Relaxed structures from a DFT study of C on O's site in free-standing monolayer BiOCl

They can include metastable forms and reference structures, such as a clean host or a free molecule. Learned potentials proposed many of the starting structures, and made any amorphous part.

A slab (Bi50CCl50O49, net moment 2 μB), relaxed in HSE06:
150
Lattice="19.2772 0 0 0 19.2772 0 0 0 21" pbc="T T F"
Cl 7.721 0.007 7.837
Cl 11.57 0.018 7.844
Cl 15.461 0.047 7.847
Cl 11.585 3.848 7.843
Cl 15.493 3.781 7.839
Cl 0.049 3.859 7.818
Cl 7.732 3.874 7.834
Cl 3.927 3.973 7.791
Cl 3.869 7.749 7.823
Cl 7.735 7.73 7.833
Cl 11.594 7.698 7.842
Cl 15.438 7.693 7.84
Cl 19.263 7.735 7.835
Cl 3.846 11.572 7.84
Cl 7.727 11.561 7.836
Cl 11.58 11.552 7.838
Cl 15.422 11.558 7.841
Cl 19.265 11.574 7.847
Cl 3.867 15.399 7.849
Cl 7.726 15.412 7.838
Cl 11.567 15.422 7.84
Cl 3.916 19.209 7.816
Cl 0.006 -0.002 7.87
Cl 15.404 15.415 7.852
Cl 19.25 15.41 7.855
Bi 1.927 2.019 9.144
Bi 5.78 1.923 9.229
Bi 9.622 1.93 9.239
Bi 17.23 1.898 9.249
Bi 1.975 5.832 9.203
Bi 5.799 5.799 9.215
Bi 9.638 5.786 9.242
Bi 17.35 5.786 9.235
Bi 9.641 9.643 9.237
Bi 13.49 9.643 9.236
Bi 17.35 9.644 9.229
Bi 1.936 9.671 9.23
Bi 5.798 9.66 9.234
Bi 1.93 13.524 9.246
Bi 5.778 13.511 9.24
Bi 9.631 13.493 9.239
Bi 13.486 13.49 9.241
Bi 17.344 13.499 9.247
Bi 9.617 17.348 9.244
Bi 5.758 17.357 9.229
Bi 13.445 1.916 9.254
Bi 13.483 5.786 9.252
Bi 13.465 17.323 9.259
Bi 17.338 17.331 9.281
Bi 1.901 17.404 9.264
O 1.988 3.937 10.447
O 5.779 0.009 10.479
O 9.629 0.007 10.499
C 0.094 1.833 10.504
O 7.7 1.937 10.488
O 11.556 1.931 10.505
O 15.411 1.919 10.514
O 3.863 1.952 10.483
O 5.79 3.876 10.473
O 9.639 3.861 10.497
O 13.498 3.851 10.507
O 17.356 3.852 10.497
O 0.009 5.796 10.482
O 3.886 5.831 10.473
O 7.722 5.799 10.495
O 11.577 5.784 10.497
O 15.434 5.773 10.497
O 1.932 7.731 10.49
O 5.796 7.744 10.496
O 9.649 7.714 10.499
O 13.506 7.7 10.497
O 17.355 7.71 10.488
O 7.723 9.647 10.492
O 11.577 9.63 10.497
O 15.422 9.63 10.498
O -0.002 9.651 10.491
O 3.858 9.653 10.49
O 1.923 11.577 10.498
O 5.787 11.571 10.502
O 9.646 11.561 10.497
O 13.492 11.558 10.497
O 17.345 11.568 10.499
O 3.854 13.495 10.495
O 7.719 13.487 10.498
O 11.559 13.483 10.502
O 15.408 13.484 10.501
O 19.269 13.506 10.508
O 1.921 15.426 10.519
O 5.794 15.413 10.498
O 9.635 15.42 10.494
O 13.463 15.41 10.499
O 17.33 15.417 10.524
O 3.867 17.339 10.499
O 11.554 17.348 10.506
O 15.376 17.32 10.523
O 19.255 17.343 10.516
O 7.711 17.353 10.502
O 1.949 19.259 10.498
O 13.476 19.274 10.506
O 17.271 19.217 10.551
Bi 3.805 0.029 11.734
Bi 3.878 3.87 11.718
Bi 0.037 3.974 11.743
Bi 3.885 7.741 11.736
Bi 15.422 7.722 11.743
Bi 0.015 7.76 11.742
Bi 7.683 0 11.752
Bi 7.709 3.864 11.75
Bi 11.564 3.856 11.767
Bi 15.422 3.859 11.76
Bi 7.718 7.721 11.755
Bi 11.564 7.717 11.76
Bi -0.001 11.585 11.757
Bi 3.86 11.589 11.752
Bi 7.714 11.576 11.756
Bi 11.564 11.566 11.758
Bi 15.42 11.569 11.754
Bi 0.009 15.428 11.769
Bi 3.85 15.45 11.768
Bi 7.696 15.429 11.756
Bi 11.547 15.41 11.761
Bi 15.408 15.408 11.781
Bi 15.373 19.234 11.792
Bi 11.536 19.271 11.767
Bi 19.183 0.002 11.86
Cl 1.931 1.927 13.127
Cl 9.633 1.942 13.15
Cl 5.794 1.958 13.142
Cl 1.88 5.752 13.15
Cl 5.791 5.806 13.145
Cl 5.806 17.335 13.148
Cl 13.474 1.943 13.161
Cl 17.347 1.878 13.18
Cl 17.42 5.722 13.155
Cl 9.648 5.788 13.154
Cl 13.515 5.772 13.155
Cl 1.908 9.636 13.152
Cl 5.782 9.641 13.155
Cl 9.655 9.628 13.158
Cl 13.51 9.615 13.153
Cl 17.36 9.622 13.152
Cl 1.92 13.482 13.159
Cl 5.793 13.478 13.157
Cl 9.644 13.478 13.159
Cl 13.478 13.469 13.163
Cl 17.332 13.472 13.162
Cl 1.999 17.28 13.183
Cl 13.456 17.333 13.172
Cl 17.229 17.269 13.209
Cl 9.634 17.357 13.156

A slab (Bi50CCl50O49), relaxed in HSE06:
150
Lattice="19.2772 0 0 0 19.2772 0 0 0 21" pbc="T T F"
Cl 15.162 4.121 7.624
Cl 19.207 3.886 7.686
Cl 0.128 19.12 7.702
Cl 7.699 3.834 7.818
Cl 11.518 3.83 7.801
Cl 3.945 3.867 7.816
Cl 3.873 7.726 7.819
Cl 7.714 7.721 7.813
Cl 11.501 7.767 7.794
Cl 15.309 7.833 7.776
Cl 19.255 7.812 7.753
Cl 3.853 11.568 7.832
Cl 7.733 11.601 7.827
Cl 15.419 11.632 7.825
Cl 19.26 11.579 7.836
Cl 11.573 11.65 7.83
Cl 7.742 15.413 7.836
Cl 11.638 15.476 7.846
Cl 15.625 15.565 7.845
Cl 7.712 19.215 7.84
Cl 11.623 19.25 7.83
Cl 3.836 15.392 7.876
Cl 19.241 15.445 7.884
Cl 3.919 19.085 7.874
Cl 15.479 19.173 7.859
Bi 17.22 2.29 8.854
Bi 1.561 1.669 9.208
Bi 5.669 1.921 9.218
Bi 9.575 1.936 9.203
Bi 13.444 1.969 9.174
Bi 1.845 5.682 9.235
Bi 5.716 5.735 9.187
Bi 9.581 5.793 9.204
Bi 13.435 5.849 9.153
Bi 17.302 5.95 9.154
Bi 1.918 9.572 9.219
Bi 5.765 9.594 9.226
Bi 9.614 9.643 9.223
Bi 13.459 9.669 9.224
Bi 17.325 9.667 9.224
Bi 5.807 13.455 9.246
Bi 9.637 13.495 9.231
Bi 17.405 17.185 9.239
Bi 5.786 17.316 9.233
Bi 9.643 17.344 9.224
Bi 13.54 17.399 9.241
Bi 1.974 13.412 9.272
Bi 17.362 13.424 9.26
Bi 13.486 13.496 9.267
Bi 1.973 17.255 9.335
C 18.83 1.718 10.308
O 17.18 4.025 10.278
O 11.568 1.927 10.44
O 15.466 1.937 10.383
O 1.825 3.795 10.443
O 13.473 3.873 10.401
O 15.318 5.895 10.416
O 19.203 5.87 10.355
O 9.635 0.004 10.479
O 13.517 0.038 10.502
O 3.887 1.86 10.546
O 7.678 1.907 10.471
O 5.745 3.84 10.459
O 9.612 3.833 10.461
O 3.81 5.745 10.453
O 7.698 5.76 10.47
O 11.511 5.782 10.471
O 1.924 7.683 10.468
O 5.778 7.689 10.469
O 9.616 7.713 10.458
O 13.408 7.775 10.463
O 17.277 7.756 10.469
O 3.86 9.617 10.475
O 7.712 9.633 10.489
O 19.264 9.611 10.47
O 11.521 9.675 10.497
O 15.373 9.682 10.47
O 1.934 11.52 10.51
O 5.805 11.545 10.496
O 17.337 11.544 10.514
O 9.642 11.596 10.489
O 13.466 11.605 10.498
O 0.005 13.427 10.517
O 3.878 13.43 10.506
O 7.729 13.492 10.495
O 11.593 13.543 10.499
O 15.43 13.5 10.516
O 5.806 15.374 10.518
O 9.667 15.433 10.502
O 17.376 15.375 10.51
O 13.563 15.478 10.509
O 7.737 17.334 10.5
O 11.59 17.38 10.486
O 15.562 17.442 10.517
O 5.779 19.222 10.508
O 1.957 15.324 10.571
O 3.876 17.289 10.557
O 1.908 19.179 10.621
O 18.237 0.501 10.707
O 0.051 17.227 10.698
Bi 15.381 3.957 11.627
Bi 11.52 0.021 11.727
Bi 19.089 3.52 11.741
Bi 3.715 3.794 11.674
Bi 7.64 3.841 11.718
Bi 11.506 3.893 11.687
Bi 3.813 7.641 11.739
Bi 19.257 7.599 11.716
Bi 7.665 7.68 11.725
Bi 11.522 7.729 11.727
Bi 15.36 7.745 11.739
Bi 11.569 15.444 11.741
Bi 7.715 19.274 11.739
Bi 3.943 -0.001 11.757
Bi 15.322 0.148 11.754
Bi 0.015 11.453 11.772
Bi 3.872 11.492 11.758
Bi 7.709 11.544 11.751
Bi 11.541 11.57 11.762
Bi 15.402 11.568 11.773
Bi 0.045 15.234 11.827
Bi 3.918 15.344 11.799
Bi 7.728 15.416 11.757
Bi 15.435 15.434 11.764
Bi 0.227 18.86 12.161
Cl 9.657 1.919 13.127
Cl 13.606 1.866 13.12
Cl 9.634 5.738 13.123
Cl 5.78 5.772 13.111
Cl 13.456 5.786 13.102
Cl 1.944 5.866 13.108
Cl 17.191 5.885 13.08
Cl 1.932 9.607 13.138
Cl 5.806 9.618 13.145
Cl 9.639 9.658 13.148
Cl 17.301 9.651 13.14
Cl 13.634 17.502 13.136
Cl 5.793 1.891 13.172
Cl 1.808 2.015 13.178
Cl 13.439 9.683 13.157
Cl 1.947 13.386 13.193
Cl 5.823 13.454 13.177
Cl 9.684 13.537 13.154
Cl 17.321 13.457 13.179
Cl 13.527 13.562 13.16
Cl 5.833 17.308 13.173
Cl 9.689 17.376 13.156
Cl 17.418 17.351 13.236
Cl 17.287 2.102 13.263
Cl 2.068 17.071 13.376

A slab (Bi50CCl50O49, charge -1, net moment 1 μB), relaxed in HSE06:
150
Lattice="19.2772 0 0 0 19.2772 0 0 0 21" pbc="T T F"
Cl 7.723 0.008 7.841
Cl 11.555 0.008 7.842
Cl 7.722 3.848 7.842
Cl 11.556 3.846 7.842
Cl -0.001 3.884 7.845
Cl 3.936 3.929 7.821
Cl 15.342 3.924 7.823
Cl 3.886 7.735 7.821
Cl 7.726 7.72 7.826
Cl 11.551 7.72 7.826
Cl 15.39 7.736 7.822
Cl 19.275 7.74 7.815
Cl 0.001 11.565 7.829
Cl 3.851 11.565 7.823
Cl 7.72 11.564 7.822
Cl 11.557 11.566 7.821
Cl 15.426 11.566 7.823
Cl 0.001 15.391 7.817
Cl 3.888 15.395 7.823
Cl 7.727 15.411 7.826
Cl 11.552 15.411 7.826
Cl 15.391 15.395 7.823
Cl 3.938 19.204 7.822
Cl 15.344 19.206 7.824
Cl 0.001 19.25 7.851
Bi 9.639 1.928 9.246
Bi 1.957 5.796 9.226
Bi 5.791 5.791 9.238
Bi 13.489 5.791 9.239
Bi 17.325 5.796 9.227
Bi 1.93 9.644 9.238
Bi 5.792 9.641 9.243
Bi 9.639 9.644 9.24
Bi 13.487 9.641 9.243
Bi 17.348 9.642 9.238
Bi 1.929 13.494 9.239
Bi 5.791 13.493 9.243
Bi 9.639 13.49 9.241
Bi 13.486 13.493 9.243
Bi 17.347 13.494 9.239
Bi 1.952 17.34 9.231
Bi 5.788 17.343 9.239
Bi 13.488 17.344 9.24
Bi 17.324 17.341 9.231
Bi 1.933 1.93 9.299
Bi 5.774 1.928 9.259
Bi 13.502 1.929 9.261
Bi 17.341 1.931 9.305
Bi 9.639 5.786 9.253
Bi 9.638 17.348 9.253
O 9.639 0.003 10.507
C 0.002 1.926 10.501
O 3.863 1.928 10.548
O 7.707 1.928 10.506
O 11.57 1.928 10.507
O 15.414 1.928 10.55
O 2.015 3.944 10.497
O 5.789 3.864 10.503
O 9.639 3.853 10.507
O 13.489 3.864 10.504
O 17.262 3.943 10.499
O -0.001 5.79 10.45
O 3.899 5.827 10.498
O 7.722 5.787 10.512
O 11.556 5.787 10.513
O 15.378 5.826 10.5
O 1.936 7.716 10.496
O 5.808 7.736 10.5
O 9.639 7.717 10.498
O 13.47 7.736 10.5
O 17.341 7.716 10.496
O 0 9.634 10.494
O 3.858 9.649 10.488
O 7.721 9.648 10.5
O 11.557 9.649 10.501
O 15.419 9.65 10.489
O 1.925 11.566 10.493
O 5.789 11.566 10.504
O 9.639 11.566 10.501
O 13.488 11.566 10.504
O 17.353 11.566 10.494
O 0 13.499 10.495
O 3.859 13.483 10.489
O 7.721 13.483 10.501
O 11.556 13.484 10.501
O 15.419 13.483 10.489
O 1.936 15.417 10.498
O 5.809 15.396 10.5
O 9.639 15.415 10.497
O 13.469 15.396 10.501
O 17.341 15.417 10.499
O 0 17.342 10.454
O 3.899 17.306 10.501
O 7.722 17.346 10.513
O 11.555 17.346 10.513
O 15.378 17.306 10.502
O 2.016 19.191 10.501
O 17.262 19.19 10.503
O 5.789 19.269 10.503
O 13.488 19.269 10.504
Bi 0.001 3.867 11.694
Bi 0.003 7.705 11.74
Bi 3.859 11.567 11.748
Bi 15.418 11.567 11.748
Bi -0.001 15.432 11.743
Bi -0.001 19.273 11.703
Bi 7.712 -0.001 11.762
Bi 11.564 -0.001 11.763
Bi 3.866 3.882 11.77
Bi 7.713 3.858 11.762
Bi 11.564 3.858 11.763
Bi 15.412 3.884 11.773
Bi 3.864 7.718 11.76
Bi 7.713 7.719 11.758
Bi 11.565 7.719 11.758
Bi 15.416 7.718 11.761
Bi -0.001 11.568 11.755
Bi 7.717 11.567 11.761
Bi 11.561 11.567 11.761
Bi 3.862 15.417 11.762
Bi 7.712 15.415 11.758
Bi 11.564 15.415 11.758
Bi 15.414 15.417 11.763
Bi 3.864 19.253 11.772
Bi 15.411 19.253 11.774
Cl 1.957 1.926 13.153
Cl 5.815 1.928 13.185
Cl 9.638 1.928 13.172
Cl 13.463 1.926 13.185
Cl 17.317 1.925 13.154
Cl 5.808 5.813 13.178
Cl 9.638 5.78 13.178
Cl 13.468 5.813 13.179
Cl 1.994 5.858 13.176
Cl 17.279 5.856 13.177
Cl 1.917 9.646 13.158
Cl 9.639 9.647 13.18
Cl 17.358 9.648 13.158
Cl 5.79 9.652 13.175
Cl 13.486 9.653 13.175
Cl 1.919 13.482 13.159
Cl 5.793 13.476 13.175
Cl 9.638 13.483 13.18
Cl 13.486 13.477 13.175
Cl 17.36 13.482 13.16
Cl 2.003 17.269 13.18
Cl 5.811 17.317 13.178
Cl 13.468 17.317 13.179
Cl 17.276 17.267 13.18
Cl 9.639 17.351 13.178

A slab (Bi50CCl50O49, charge -1, net moment 1 μB), relaxed in HSE06:
150
Lattice="19.2772 0 0 0 19.2772 0 0 0 21" pbc="T T F"
Cl 19.225 3.9 7.617
Cl 15.232 4.1 7.582
Cl 11.522 3.842 7.735
Cl 0.002 7.822 7.711
Cl 11.508 7.761 7.732
Cl 15.336 7.842 7.717
Cl 7.693 3.833 7.772
Cl 3.953 3.883 7.774
Cl 3.871 7.724 7.774
Cl 7.699 7.709 7.758
Cl 3.844 11.579 7.793
Cl 7.699 11.579 7.775
Cl 11.537 11.604 7.767
Cl 15.439 11.627 7.786
Cl 19.272 11.605 7.809
Cl 7.716 15.419 7.794
Cl 11.572 15.406 7.781
Cl 15.486 15.436 7.845
Cl 3.937 19.09 7.839
Cl 15.441 19.101 7.802
Cl 0.052 19.169 7.768
Cl 7.706 19.226 7.801
Cl 11.582 19.262 7.766
Cl 0.023 15.441 7.913
Cl 3.833 15.412 7.856
Bi 17.35 2.295 8.833
Bi 13.491 1.936 9.125
Bi 13.454 5.835 9.105
Bi 17.304 5.957 9.118
Bi 1.687 1.742 9.241
Bi 5.704 1.921 9.203
Bi 9.614 1.919 9.166
Bi 1.881 5.73 9.204
Bi 5.742 5.749 9.155
Bi 9.606 5.777 9.163
Bi 1.92 9.609 9.19
Bi 5.769 9.607 9.193
Bi 9.612 9.639 9.178
Bi 13.459 9.665 9.179
Bi 17.331 9.704 9.184
Bi 1.948 13.458 9.249
Bi 5.798 13.464 9.225
Bi 9.631 13.485 9.199
Bi 13.469 13.488 9.214
Bi 17.341 13.527 9.24
Bi 5.782 17.323 9.217
Bi 9.642 17.344 9.202
Bi 13.515 17.325 9.18
Bi 1.953 17.274 9.342
Bi 17.358 17.392 9.386
O 17.21 4.038 10.244
C 18.972 1.842 10.321
O 15.48 1.965 10.328
O 13.485 3.875 10.337
O 19.225 5.865 10.331
O 9.655 0.007 10.444
O 13.549 0.018 10.412
O 7.695 1.913 10.437
O 11.596 1.921 10.383
O 1.876 3.836 10.42
O 5.756 3.847 10.437
O 9.631 3.831 10.415
O 3.832 5.765 10.428
O 7.709 5.757 10.428
O 11.532 5.786 10.413
O 15.337 5.901 10.36
O 1.932 7.696 10.434
O 5.783 7.694 10.433
O 9.618 7.706 10.414
O 13.419 7.771 10.408
O 17.298 7.765 10.43
O 3.857 9.629 10.444
O 7.702 9.622 10.448
O 19.269 9.627 10.439
O 11.521 9.664 10.439
O 15.385 9.684 10.423
O 9.615 11.564 10.449
O 3.892 1.876 10.536
O 1.928 11.538 10.481
O 5.798 11.545 10.462
O 13.465 11.586 10.466
O 17.341 11.566 10.478
O 3.879 13.445 10.485
O 0.003 13.463 10.51
O 7.719 13.482 10.471
O 11.539 13.485 10.46
O 15.414 13.5 10.481
O 5.813 15.382 10.493
O 9.648 15.421 10.458
O 13.462 15.375 10.483
O 15.349 17.244 10.484
O 3.888 17.304 10.55
O 7.745 17.343 10.477
O 11.582 17.358 10.459
O 5.794 19.239 10.487
O 1.959 15.353 10.566
O 17.369 15.411 10.556
O 0.077 17.27 10.719
O 1.948 19.204 10.653
O 18.418 0.645 10.775
Bi 15.493 0.083 11.566
Bi 11.562 3.862 11.64
Bi 15.401 3.91 11.581
Bi 11.618 0.008 11.683
Bi 19.146 3.644 11.718
Bi 3.775 3.833 11.66
Bi 7.688 3.842 11.679
Bi 19.258 7.63 11.674
Bi 3.83 7.669 11.71
Bi 7.683 7.683 11.684
Bi 11.534 7.714 11.672
Bi 15.37 7.73 11.689
Bi 0 11.483 11.737
Bi 3.861 11.513 11.725
Bi 7.708 11.541 11.718
Bi 11.535 11.562 11.716
Bi 15.401 11.552 11.721
Bi 7.729 15.412 11.726
Bi 11.557 15.426 11.722
Bi 7.767 19.275 11.712
Bi 3.984 0.004 11.758
Bi 0.002 15.262 11.818
Bi 3.913 15.356 11.784
Bi 15.365 15.396 11.754
Bi 0.315 18.893 12.202
Cl 13.538 1.951 13.025
Cl 9.678 1.929 13.088
Cl 9.641 5.746 13.088
Cl 5.786 5.775 13.092
Cl 13.456 5.803 13.057
Cl 1.982 5.893 13.107
Cl 17.19 5.92 13.064
Cl 1.934 9.613 13.117
Cl 5.798 9.608 13.126
Cl 9.621 9.625 13.12
Cl 13.449 9.661 13.122
Cl 17.311 9.652 13.112
Cl 9.639 13.487 13.142
Cl 9.674 17.384 13.13
Cl 13.497 17.383 13.106
Cl 5.816 1.917 13.163
Cl 1.803 2.026 13.179
Cl 17.26 2.17 13.2
Cl 1.96 13.387 13.182
Cl 5.822 13.449 13.165
Cl 17.341 13.435 13.184
Cl 13.462 13.491 13.155
Cl 5.862 17.316 13.165
Cl 17.36 17.38 13.197
Cl 2.152 17.071 13.418

A slab (Bi50CCl50O49, charge -2), relaxed in HSE06:
150
Lattice="19.2772 0 0 0 19.2772 0 0 0 21" pbc="T T F"
Cl 0 3.88 7.772
Cl 7.728 3.86 7.822
Cl 11.549 3.86 7.822
Cl 3.98 3.973 7.791
Cl 15.296 3.973 7.791
Cl 7.729 7.731 7.806
Cl 11.548 7.731 7.806
Cl 0 7.76 7.804
Cl 3.891 7.753 7.817
Cl 15.386 7.753 7.817
Cl 0 11.569 7.83
Cl 3.844 11.569 7.817
Cl 7.72 11.568 7.808
Cl 11.557 11.568 7.808
Cl 15.433 11.569 7.817
Cl 0 15.373 7.807
Cl 3.891 15.383 7.819
Cl 7.729 15.404 7.808
Cl 11.548 15.404 7.808
Cl 15.386 15.383 7.819
Cl 0 19.245 7.776
Cl 3.977 19.159 7.793
Cl 15.3 19.159 7.793
Cl 7.728 19.273 7.822
Cl 11.549 19.273 7.822
Bi 1.822 1.934 9.242
Bi 9.639 1.928 9.237
Bi 17.456 1.934 9.242
Bi 5.782 5.793 9.226
Bi 9.639 5.788 9.246
Bi 13.496 5.793 9.226
Bi 9.639 9.648 9.24
Bi 9.639 13.491 9.242
Bi 5.778 17.346 9.229
Bi 9.639 17.348 9.248
Bi 13.499 17.346 9.229
Bi 5.739 1.932 9.25
Bi 13.538 1.932 9.25
Bi 1.938 5.793 9.255
Bi 17.339 5.792 9.255
Bi 1.927 9.641 9.255
Bi 5.787 9.643 9.251
Bi 13.49 9.643 9.251
Bi 17.351 9.641 9.255
Bi 1.925 13.498 9.257
Bi 5.785 13.497 9.252
Bi 13.492 13.497 9.252
Bi 17.352 13.498 9.257
Bi 1.936 17.35 9.259
Bi 17.342 17.351 9.259
O 9.639 0.01 10.495
C 0 1.931 10.501
O 3.876 1.929 10.547
O 7.7 1.929 10.492
O 11.577 1.929 10.492
O 15.401 1.929 10.547
O 9.639 3.849 10.495
O 2.009 3.938 10.499
O 5.786 3.87 10.488
O 13.491 3.87 10.488
O 17.269 3.938 10.5
O 0 5.804 10.453
O 3.9 5.829 10.5
O 7.727 5.787 10.506
O 11.55 5.788 10.506
O 15.377 5.829 10.5
O 1.942 7.714 10.511
O 5.814 7.743 10.5
O 9.639 7.721 10.491
O 13.464 7.743 10.5
O 17.335 7.714 10.511
O 0 9.628 10.51
O 3.858 9.657 10.495
O 7.724 9.653 10.501
O 11.554 9.653 10.501
O 15.419 9.657 10.495
O 1.919 11.567 10.507
O 5.792 11.567 10.512
O 9.639 11.568 10.502
O 13.485 11.567 10.512
O 17.358 11.567 10.507
O 0 13.506 10.511
O 3.859 13.478 10.497
O 7.724 13.483 10.502
O 11.554 13.483 10.502
O 15.419 13.478 10.497
O 1.943 15.42 10.514
O 5.814 15.393 10.502
O 9.639 15.415 10.492
O 13.464 15.393 10.502
O 17.335 15.42 10.514
O 0 17.329 10.458
O 3.9 17.307 10.503
O 7.727 17.348 10.508
O 11.55 17.348 10.508
O 15.378 17.307 10.503
O 2.006 19.198 10.502
O 17.271 19.198 10.502
O 5.784 19.265 10.491
O 13.493 19.265 10.491
Bi 7.709 0.003 11.747
Bi 11.569 0.003 11.747
Bi 3.859 3.869 11.745
Bi 7.71 3.854 11.746
Bi 11.568 3.854 11.746
Bi 15.419 3.869 11.745
Bi 3.858 19.273 11.746
Bi 15.419 19.273 11.746
Bi 0 0.112 11.76
Bi 0 3.755 11.758
Bi 0 7.669 11.751
Bi 3.863 7.711 11.774
Bi 7.713 7.715 11.751
Bi 11.565 7.715 11.751
Bi 15.414 7.711 11.774
Bi 0 11.567 11.765
Bi 3.859 11.568 11.756
Bi 7.718 11.569 11.762
Bi 11.56 11.569 11.762
Bi 15.418 11.568 11.756
Bi 3.861 15.427 11.776
Bi 7.711 15.421 11.752
Bi 11.566 15.422 11.752
Bi 15.417 15.427 11.776
Bi 0 15.468 11.753
Cl 1.959 1.93 13.228
Cl 5.832 1.929 13.197
Cl 9.639 1.929 13.172
Cl 13.445 1.929 13.197
Cl 17.318 1.931 13.228
Cl 5.824 5.818 13.184
Cl 9.639 5.774 13.185
Cl 13.454 5.818 13.184
Cl 2.045 5.903 13.21
Cl 17.232 5.903 13.21
Cl 9.638 9.647 13.195
Cl 1.931 9.654 13.18
Cl 5.801 9.657 13.196
Cl 13.476 9.657 13.196
Cl 17.346 9.654 13.18
Cl 1.933 13.478 13.181
Cl 5.802 13.476 13.197
Cl 9.639 13.486 13.196
Cl 13.475 13.476 13.197
Cl 17.344 13.478 13.181
Cl 2.044 17.225 13.211
Cl 17.233 17.225 13.211
Cl 5.825 17.317 13.186
Cl 13.453 17.317 13.186
Cl 9.638 17.363 13.186

A slab (Bi50CCl50O49, charge +2), relaxed in rev-vdW-DF2:
150
Lattice="19.3842 0 0 0 19.3842 0 0 0 21" pbc="T T F"
Cl 4.056 4.116 7.672
Cl 11.636 0.003 7.828
Cl 15.572 0.059 7.839
Cl 15.606 3.746 7.81
Cl 19.356 3.814 7.832
Cl 7.792 3.909 7.811
Cl 11.653 3.878 7.824
Cl 11.667 7.739 7.841
Cl 15.546 7.713 7.848
Cl 3.875 7.813 7.827
Cl 7.774 7.783 7.832
Cl 19.359 7.767 7.837
Cl 3.853 11.646 7.849
Cl 7.751 11.64 7.845
Cl 11.642 11.62 7.836
Cl 15.515 11.626 7.845
Cl 7.742 15.506 7.832
Cl 11.632 15.512 7.831
Cl 3.775 15.56 7.834
Cl 3.883 19.345 7.823
Cl 7.772 19.374 7.817
Cl 0.002 11.646 7.856
Cl 15.526 15.527 7.878
Cl 0.028 15.58 7.877
Cl 0.016 0.043 7.998
Bi 2.095 2.228 8.863
Bi 5.853 1.951 9.149
Bi 13.477 1.935 9.21
Bi 17.231 1.915 9.157
Bi 9.682 1.958 9.183
Bi 5.839 5.846 9.176
Bi 9.696 5.833 9.205
Bi 13.552 5.826 9.227
Bi 17.457 5.836 9.227
Bi 1.966 5.931 9.178
Bi 1.955 9.725 9.219
Bi 5.83 9.71 9.223
Bi 9.694 9.692 9.216
Bi 13.563 9.698 9.21
Bi 17.436 9.705 9.212
Bi 1.93 13.509 9.249
Bi 5.824 13.555 9.24
Bi 9.695 13.553 9.203
Bi 13.561 13.557 9.209
Bi 1.948 17.263 9.204
Bi 5.82 17.434 9.193
Bi 9.685 17.432 9.184
Bi 13.547 17.405 9.227
Bi 17.416 13.565 9.255
Bi 17.466 17.448 9.331
O 3.889 1.98 10.354
O 1.91 3.923 10.368
O 5.832 3.894 10.44
O 5.846 0.014 10.463
O 9.694 0.003 10.469
C 1.117 0.824 10.498
O 7.756 1.949 10.466
O 11.61 1.945 10.498
O 15.45 1.931 10.489
O 17.534 3.786 10.499
O 9.693 3.888 10.483
O 13.564 3.876 10.499
O 3.876 5.843 10.451
O 7.775 5.833 10.496
O 11.64 5.822 10.493
O 15.55 5.773 10.5
O 0.006 5.872 10.511
O 13.591 7.732 10.501
O 1.943 7.782 10.502
O 5.822 7.783 10.508
O 9.701 7.761 10.505
O 17.446 7.76 10.502
O 3.883 9.707 10.51
O 7.764 9.697 10.506
O 11.645 9.678 10.501
O 15.501 9.683 10.508
O 19.378 9.713 10.504
O 1.936 11.628 10.533
O 5.823 11.64 10.516
O 9.696 11.626 10.501
O 13.561 11.622 10.496
O 17.434 11.631 10.519
O 15.49 13.548 10.506
O 3.874 13.566 10.517
O 7.757 13.565 10.501
O 11.625 13.558 10.495
O 19.374 13.567 10.536
O 1.926 15.476 10.539
O 5.819 15.504 10.501
O 9.682 15.499 10.486
O 13.54 15.501 10.494
O 3.892 17.431 10.502
O 7.756 17.449 10.486
O 11.615 17.439 10.492
O 15.48 17.447 10.55
O 2.014 19.308 10.503
O 13.541 19.379 10.499
O 17.4 0.028 10.633
O 17.429 15.491 10.561
O 19.344 17.433 10.646
Bi 3.876 3.857 11.67
Bi 7.76 3.907 11.747
Bi 7.815 0.008 11.753
Bi 11.62 3.887 11.789
Bi 15.49 3.868 11.773
Bi 0.026 4.091 11.841
Bi 0.004 7.847 11.791
Bi 3.92 7.777 11.775
Bi 7.766 7.762 11.793
Bi 11.625 7.761 11.792
Bi 15.497 7.772 11.774
Bi 3.89 11.639 11.818
Bi 7.77 11.628 11.798
Bi 11.631 11.629 11.786
Bi 15.489 11.628 11.797
Bi 19.365 11.642 11.818
Bi 3.888 15.503 11.81
Bi 7.768 15.499 11.762
Bi 11.614 15.493 11.779
Bi 15.476 15.487 11.826
Bi 4.06 19.375 11.798
Bi 11.599 19.369 11.783
Bi 15.393 19.36 11.822
Bi 19.371 15.472 11.853
Bi 19.096 19.232 12.136
Cl 1.893 1.924 13.004
Cl 5.741 1.913 13.124
Cl 9.676 1.936 13.146
Cl 5.794 5.797 13.123
Cl 13.553 1.961 13.164
Cl 17.503 1.96 13.17
Cl 1.874 5.748 13.162
Cl 17.572 5.713 13.189
Cl 9.697 5.807 13.157
Cl 13.609 5.775 13.153
Cl 1.934 9.684 13.174
Cl 5.81 9.688 13.171
Cl 9.703 9.68 13.166
Cl 13.584 9.656 13.161
Cl 17.444 9.669 13.178
Cl 1.95 13.549 13.185
Cl 13.54 13.549 13.17
Cl 17.414 13.529 13.19
Cl 5.816 13.58 13.171
Cl 9.682 13.571 13.157
Cl 1.98 17.436 13.181
Cl 13.51 17.445 13.174
Cl 5.763 17.548 13.168
Cl 9.674 17.47 13.153
Cl 17.212 17.266 13.328
